Relaxed point defects in HgCdTeSe (R3m)

Each is one defect in a periodic cell, named by the atoms that it adds and removes. Nearby atoms may have rearranged, and its site needn't be the most stable one. Unless it was free, the lattice is the bulk crystal's, which may come from another functional.

One Hg vacancy (Cd24Hg23Se24Te24, charge -2), relaxed in r2SCAN:
95
Lattice="13.5028 7.7958 0 13.5028 -7.7958 0 -4.5009 5.1972 -14.6679" pbc="T T T"
Se 9.008 -2.593 -12.204
Se 2.254 1.301 -12
Se 6.765 1.279 -12.041
Se 11.242 1.289 -12.023
Se 15.753 1.306 -12.003
Se -0.016 5.2 -12.021
Se 4.505 5.201 -12
Se 9.002 5.203 -12.002
Se 13.507 5.204 -11.996
Se 18.034 5.194 -12.033
Se 6.761 9.126 -12.039
Se 11.242 9.122 -12.035
Cd 9.002 -0.122 -11.285
Cd 4.523 -0.011 -11.274
Cd 13.488 -0.003 -11.267
Cd 2.224 3.916 -11.267
Cd 6.754 3.856 -11.285
Cd 11.253 3.873 -11.27
Cd 15.791 3.924 -11.273
Cd -2.358 3.966 -11.276
Cd 20.374 3.968 -11.279
Cd 4.537 7.823 -11.286
Cd 9.001 7.827 -11.28
Cd 13.468 7.825 -11.268
Te 11.26 -3.905 -8.397
Te 4.49 -0.009 -8.401
Te 8.999 -0.005 -8.406
Te 13.498 0.012 -8.392
Te 18.001 0.004 -8.414
Te 2.237 3.89 -8.398
Te 6.742 3.888 -8.409
Te 11.252 3.906 -8.4
Te 15.754 3.915 -8.403
Te 20.265 3.891 -8.395
Te 9.005 7.799 -8.406
Te 13.498 7.802 -8.401
Hg 6.749 -1.301 -7.352
Hg 11.246 -1.308 -7.351
Hg 15.753 -1.3 -7.362
Hg 9.002 2.592 -7.358
Hg 18.006 2.608 -7.354
Hg 6.754 6.495 -7.371
Hg -0.011 2.593 -7.284
Hg 4.49 2.591 -7.34
Hg 13.509 2.616 -7.336
Hg 22.516 2.599 -7.327
Hg 11.254 6.505 -7.312
Hg 15.739 6.511 -7.297
Se 6.747 -1.299 -4.658
Se 11.253 -1.299 -4.656
Se 15.752 -1.3 -4.669
Se 20.249 -1.297 -4.677
Se 9.002 2.599 -4.665
Se 18 2.597 -4.661
Se 13.51 -5.21 -4.624
Se 4.498 2.597 -4.648
Se 13.503 2.615 -4.644
Se 22.519 2.587 -4.632
Se 11.254 6.498 -4.643
Se 15.744 6.51 -4.635
Cd 8.997 -2.601 -3.883
Cd 13.503 -2.616 -3.871
Cd 18.005 -2.598 -3.883
Cd 6.751 1.303 -3.879
Cd 11.255 1.3 -3.88
Cd 15.747 1.297 -3.884
Cd 20.252 1.303 -3.879
Cd 9.006 5.205 -3.885
Cd 17.983 5.207 -3.872
Cd 2.276 1.315 -3.714
Cd 24.745 1.297 -3.719
Cd 13.497 5.188 -3.732
Te 9.006 5.209 -1.051
Te 9.026 -2.618 -1.033
Te 13.493 -2.622 -1.037
Te 17.949 -2.617 -1.039
Te 6.712 1.275 -1.034
Te 15.756 1.334 -1.036
Te 20.315 1.274 -1.033
Te 11.259 1.37 -1.035
Te 17.963 5.21 -1.036
Te 13.495 5.636 -0.958
Te 1.902 1.101 -0.94
Te 25.148 1.069 -0.945
Hg 11.23 -4.124 -0.132
Hg 15.739 -4.103 -0.096
Hg 4.323 0.101 -0.097
Hg 22.719 0.098 -0.114
Hg 11.43 4.043 -0.12
Hg 15.543 3.992 -0.119
Hg 9.017 0.01 -0.038
Hg 13.492 -0.024 -0.045
Hg 18.019 0.008 -0.032
Hg 6.75 3.91 -0.042
Hg 20.211 3.908 -0.041

One Cd vacancy (Cd23Hg24Se24Te24, charge -2), relaxed in r2SCAN:
95
Lattice="13.5028 7.7958 0 13.5028 -7.7958 0 -4.5009 5.1972 -14.6679" pbc="T T T"
Hg 8.965 -2.575 -14.652
Hg 11.283 9.12 -14.666
Se 9.002 -2.603 -11.96
Se 2.257 1.301 -11.999
Se 6.749 1.301 -12.001
Se 11.248 1.296 -11.967
Se 15.756 1.298 -11.978
Se -0.003 5.192 -11.977
Se 4.5 5.185 -12.002
Se 9 5.191 -11.989
Se 13.503 5.193 -11.969
Se 18.008 5.193 -11.982
Se 6.752 9.095 -11.97
Se 11.253 9.097 -11.964
Cd 4.505 0.003 -11.217
Cd 8.986 0.002 -11.178
Cd 13.501 -0.004 -11.212
Cd -2.252 3.902 -11.162
Cd 2.251 3.895 -11.213
Cd 6.746 3.89 -11.216
Cd 11.248 3.897 -11.207
Cd 15.761 3.896 -11.212
Cd 20.252 3.896 -11.171
Cd 4.502 7.779 -11.225
Cd 9.004 7.788 -11.213
Cd 13.512 7.801 -11.219
Te 4.524 -0.024 -8.373
Te 13.471 -0.02 -8.369
Te 18.009 0.002 -8.371
Te 2.227 3.888 -8.362
Te 6.754 3.874 -8.364
Te 11.235 3.881 -8.356
Te 15.767 3.892 -8.361
Te 8.999 7.815 -8.37
Te 13.495 7.808 -8.364
Te 11.191 -3.881 -8.329
Te 8.987 -0.064 -8.341
Te 20.294 3.916 -8.336
Hg 15.745 -1.289 -7.335
Hg 8.996 2.526 -7.304
Hg -0.062 2.628 -7.299
Hg 4.483 2.58 -7.331
Hg 13.509 2.584 -7.331
Hg 18.049 2.616 -7.304
Hg 6.763 6.481 -7.331
Hg 11.239 6.491 -7.326
Hg 15.755 6.509 -7.327
Hg 6.724 -1.305 -7.121
Hg 11.252 -1.298 -7.141
Hg 22.485 2.567 -7.124
Se 13.475 -5.179 -4.618
Se 15.792 -1.281 -4.646
Se 20.261 -1.336 -4.644
Se 4.478 2.604 -4.642
Se 9.006 2.559 -4.621
Se 13.539 2.62 -4.643
Se 18.038 2.612 -4.622
Se 11.253 6.468 -4.64
Se 15.736 6.512 -4.64
Se 6.809 -1.337 -4.53
Se 11.22 -1.319 -4.544
Se 22.503 2.652 -4.533
Cd 18.01 -2.607 -3.878
Cd 13.478 -2.514 -3.923
Cd 6.705 1.218 -3.914
Cd 11.314 1.232 -3.924
Cd 2.211 1.321 -3.886
Cd 15.796 1.323 -3.888
Cd 20.344 1.285 -3.915
Cd 24.667 1.296 -3.909
Cd 9.007 5.147 -3.891
Cd 13.506 5.205 -3.874
Cd 18.047 5.272 -3.91
Te 9.002 -2.603 -1.41
Te 13.468 -2.619 -1.041
Te 17.996 -2.6 -1.02
Te 2.25 1.291 -1.026
Te 6.78 1.272 -1.033
Te 11.211 1.28 -1.04
Te 15.746 1.301 -1.027
Te 20.256 1.338 -1.034
Te 24.753 1.343 -1.031
Te 9.003 5.203 -1.031
Te 13.501 5.201 -1.017
Te 18.044 5.173 -1.03
Hg 15.713 -3.886 0
Hg 6.948 -3.79 -0.033
Hg 11.067 -3.781 -0.033
Hg 9.001 -0.221 -0.043
Hg 4.517 -0.018 -0.018
Hg 13.476 -0.011 -0.036
Hg 18.034 0.022 -0.01
Hg 22.51 0.028 -0.023
Hg 6.754 3.861 -0.017
Hg 11.251 3.861 -0.003
